Relaxed crystal structures

MgAl2Si3O10 (P-1), relaxed in r2SCAN:
{"group": "P-1", "cell": {"a": 7.086, "b": 7.891, "c": 5.653, "alpha": 88.72, "beta": 101.71, "gamma": 106.49}, "sites": [["Si", "2i", 0.317, 0.7043, 0.4573], ["Mg", "2i", 0.3041, 0.7014, 0.9527], ["Al", "2i", 0.1055, 0.387, 0.6453], ["Al", "2i", 0.1136, 0.9186, 0.1626], ["Si", "2i", 0.2966, 0.064, 0.7028], ["Si", "2i", 0.2907, 0.3326, 0.1941], ["O", "2i", 0.1064, 0.1474, 0.1356], ["O", "2i", 0.1231, 0.6875, 0.1997], ["O", "2i", 0.2792, 0.4413, 0.9502], ["O", "2i", 0.2888, 0.9528, 0.9446], ["O", "2i", 0.1091, 0.1521, 0.6607], ["O", "2i", 0.126, 0.6311, 0.6217], ["O", "2i", 0.2805, 0.4566, 0.4203], ["O", "2i", 0.2914, 0.936, 0.4735], ["O", "2i", 0.5008, 0.2759, 0.2775], ["O", "2i", 0.5035, 0.2302, 0.722]]}

MgAl2Si3O10 (P-1), relaxed in r2SCAN:
{"group": "P-1", "cell": {"a": 7.171, "b": 7.79, "c": 5.68, "alpha": 91.41, "beta": 103.29, "gamma": 105.07}, "sites": [["Mg", "2i", 0.3396, 0.7089, 0.4498], ["Si", "2i", 0.2977, 0.7, 0.9438], ["Al", "2i", 0.1143, 0.3866, 0.6082], ["Al", "2i", 0.111, 0.9117, 0.1579], ["Si", "2i", 0.2927, 0.0653, 0.704], ["Si", "2i", 0.2953, 0.331, 0.1704], ["O", "2i", 0.1156, 0.1444, 0.1135], ["O", "2i", 0.1375, 0.6876, 0.134], ["O", "2i", 0.2749, 0.4609, 0.9453], ["O", "2i", 0.2799, 0.9251, 0.915], ["O", "2i", 0.1027, 0.155, 0.6663], ["O", "2i", 0.121, 0.6267, 0.6432], ["O", "2i", 0.2888, 0.4305, 0.419], ["O", "2i", 0.2908, 0.9622, 0.4548], ["O", "2i", 0.5075, 0.279, 0.2142], ["O", "2i", 0.4964, 0.2294, 0.7871]]}

BeAl2Si3O10 (P-1), relaxed in r2SCAN:
{"group": "P-1", "cell": {"a": 7.005, "b": 7.799, "c": 5.402, "alpha": 90.26, "beta": 101.48, "gamma": 105.97}, "sites": [["Be", "2i", 0.3241, 0.7288, 0.4589], ["Si", "2i", 0.2947, 0.6962, 0.9521], ["Al", "2i", 0.1024, 0.3882, 0.6322], ["Al", "2i", 0.1089, 0.9142, 0.164], ["Si", "2i", 0.3024, 0.0659, 0.7074], ["Si", "2i", 0.3028, 0.3335, 0.1989], ["O", "2i", 0.1159, 0.1472, 0.1285], ["O", "2i", 0.128, 0.6821, 0.1728], ["O", "2i", 0.281, 0.4638, 0.9606], ["O", "2i", 0.2847, 0.9263, 0.9345], ["O", "2i", 0.1104, 0.1523, 0.6669], ["O", "2i", 0.1217, 0.6332, 0.6528], ["O", "2i", 0.2906, 0.4382, 0.4434], ["O", "2i", 0.295, 0.9451, 0.4626], ["O", "2i", 0.5146, 0.2713, 0.2378], ["O", "2i", 0.5113, 0.2332, 0.7646]]}
